Relaxed crystal structures

Sr4Zr4O11 (Pm), relaxed in r2SCAN:
{"group": "Pm", "cell": {"a": 5.8, "b": 8.219, "c": 5.841, "beta": 90.09}, "sites": [["Sr", "1a", 0, 0, 0], ["Sr", "1a", 0.4911, 0, 0.5046], ["Sr", "1b", 0.4974, 0.5, 0.4575], ["Sr", "1b", 0.9775, 0.5, 0.942], ["Zr", "2c", 0.4949, 0.2492, 0.9752], ["Zr", "2c", 0.9938, 0.2507, 0.4728], ["O", "1a", 0.5713, 0, 0.9492], ["O", "1a", 0.9277, 0, 0.4508], ["O", "1b", 0.0622, 0.5, 0.492], ["O", "2c", 0.2116, 0.2134, 0.7583], ["O", "2c", 0.2835, 0.2164, 0.2567], ["O", "2c", 0.7112, 0.2834, 0.6877], ["O", "2c", 0.7797, 0.2866, 0.1867]]}

SrZrSe3 (Pnma), relaxed in r2SCAN:
{"group": "Pnma", "cell": {"a": 7.497, "b": 10.228, "c": 7.014}, "sites": [["Sr", "4c", 0.0897, 0.25, 0.9691], ["Zr", "4b", 0, 0, 0.5], ["Se", "4c", 0.4814, 0.25, 0.1055], ["Se", "8d", 0.3074, 0.0525, 0.6861]]}

Sr3Zr2O5S2 (Cmc21), relaxed in r2SCAN:
{"group": "Cmc2_1", "cell": {"a": 23.836, "b": 5.864, "c": 5.872}, "sites": [["Sr", "4a", 0, 0.7524, 0.225], ["Sr", "8b", 0.176, 0.7593, 0.2479], ["Zr", "8b", 0.0857, 0.7521, 0.7445], ["S", "8b", 0.1953, 0.7378, 0.7477], ["O", "4a", 0, 0.7936, 0.7623], ["O", "8b", 0.0794, 0.4581, 0.9576], ["O", "8b", 0.0903, 0.9539, 0.0455]]}

Sr4Zr2TiO8Se2 (Pc), relaxed in r2SCAN:
{"group": "Pc", "cell": {"a": 16.271, "b": 5.858, "c": 5.878, "beta": 100.39}, "sites": [["Sr", "2a", 0.114, 0.7615, 0.317], ["Sr", "2a", 0.3739, 0.7546, 0.4224], ["Sr", "2a", 0.8788, 0.7463, 0.2], ["Sr", "2a", 0.6187, 0.7425, 0.0428], ["Zr", "2a", 0.242, 0.7489, 0.86], ["Zr", "2a", 0.7522, 0.7482, 0.614], ["Ti", "2a", -0.003, 0.7481, 0.7734], ["O", "2a", 0.005, 0.5224, 0.9922], ["O", "2a", 0.9895, 0.9977, 0.9585], ["O", "2a", 0.1143, 0.7777, 0.7715], ["O", "2a", 0.2387, 0.4538, 0.0555], ["O", "2a", 0.244, 0.9524, 0.151], ["O", "2a", 0.8798, 0.713, 0.6539], ["O", "2a", 0.7469, 0.4533, 0.8086], ["O", "2a", 0.7601, 0.9555, 0.9063], ["Se", "2a", 0.4138, 0.7449, 0.9411], ["Se", "2a", 0.5804, 0.7588, 0.5234]]}

Ba2Sr2Zr3O8Se2 (I4/mmm), relaxed in r2SCAN:
{"group": "I4/mmm", "cell": {"a": 4.224, "c": 32.835}, "sites": [["Ba", "4e", 0, 0, 0.4359], ["Sr", "4e", 0, 0, 0.3092], ["Zr", "2a", 0, 0, 0], ["Zr", "4e", 0, 0, 0.1271], ["O", "4c", 0, 0.5, 0], ["O", "4e", 0, 0, 0.0639], ["O", "8g", 0, 0.5, 0.127], ["Se", "4e", 0, 0, 0.2105]]}

Sr2ZrTiN4 (P4mm), relaxed in r2SCAN:
{"group": "P4mm", "cell": {"a": 3.958, "c": 8.029}, "sites": [["Sr", "1a", 0, 0, 0.83], ["Sr", "1b", 0.5, 0.5, 0.1332], ["Zr", "1a", 0, 0, 0.4108], ["Ti", "1b", 0.5, 0.5, 0.594], ["N", "1a", 0, 0, 0.1592], ["N", "1b", 0.5, 0.5, 0.8201], ["N", "2c", 0.5, 0, 0.5177]]}

BaSrZrTiN4 (P4mm), relaxed in r2SCAN:
{"group": "P4mm", "cell": {"a": 4.011, "c": 8.168}, "sites": [["Sr", "1a", 0, 0, 0.82], ["Ba", "1b", 0.5, 0.5, 0.1347], ["Zr", "1a", 0, 0, 0.4122], ["Ti", "1b", 0.5, 0.5, 0.5879], ["N", "1a", 0, 0, 0.1666], ["N", "1b", 0.5, 0.5, 0.8096], ["N", "2c", 0.5, 0, 0.5156]]}

Sr2ZrTiN4 (P4/nmm), relaxed in HSEsol:
{"group": "P4/nmm", "origin": 2, "cell": {"a": 3.914, "c": 15.945}, "sites": [["Sr", "2c", 0.25, 0.25, 0.16], ["Sr", "2c", 0.25, 0.25, 0.6898], ["Zr", "2c", 0.25, 0.25, 0.4481], ["Ti", "2c", 0.25, 0.25, 0.9598], ["N", "2c", 0.25, 0.25, 0.3221], ["N", "2c", 0.25, 0.25, 0.8472], ["N", "2a", 0.75, 0.25, 0], ["N", "2b", 0.75, 0.25, 0.5]]}

SrCaZrTiN4 (P4mm), relaxed in HSEsol:
{"group": "P4mm", "cell": {"a": 3.877, "c": 7.863}, "sites": [["Ca", "1a", 0, 0, 0.83], ["Sr", "1b", 0.5, 0.5, 0.1221], ["Zr", "1a", 0, 0, 0.398], ["Ti", "1b", 0.5, 0.5, 0.5865], ["N", "1a", 0, 0, 0.1412], ["N", "1b", 0.5, 0.5, 0.8143], ["N", "2c", 0.5, 0, 0.5069]]}

Sr2ZrTiN4 (P4/nmm), relaxed in r2SCAN:
{"group": "P4/nmm", "origin": 2, "cell": {"a": 3.959, "c": 16.042}, "sites": [["Sr", "2c", 0.25, 0.25, 0.4219], ["Sr", "2c", 0.25, 0.25, 0.9269], ["Zr", "2c", 0.25, 0.25, 0.2129], ["Ti", "2c", 0.25, 0.25, 0.6954], ["N", "2c", 0.25, 0.25, 0.0866], ["N", "2c", 0.25, 0.25, 0.5825], ["N", "4f", 0.75, 0.25, 0.2659]]}

Sr2ZrTiN4 (P4/nmm), relaxed in r2SCAN:
{"group": "P4/nmm", "origin": 2, "cell": {"a": 3.957, "c": 16.081}, "sites": [["Sr", "2c", 0.25, 0.25, 0.1602], ["Sr", "2c", 0.25, 0.25, 0.6892], ["Zr", "2c", 0.25, 0.25, 0.4484], ["Ti", "2c", 0.25, 0.25, 0.9597], ["N", "2c", 0.25, 0.25, 0.3224], ["N", "2c", 0.25, 0.25, 0.8469], ["N", "2a", 0.75, 0.25, 0], ["N", "2b", 0.75, 0.25, 0.5]]}
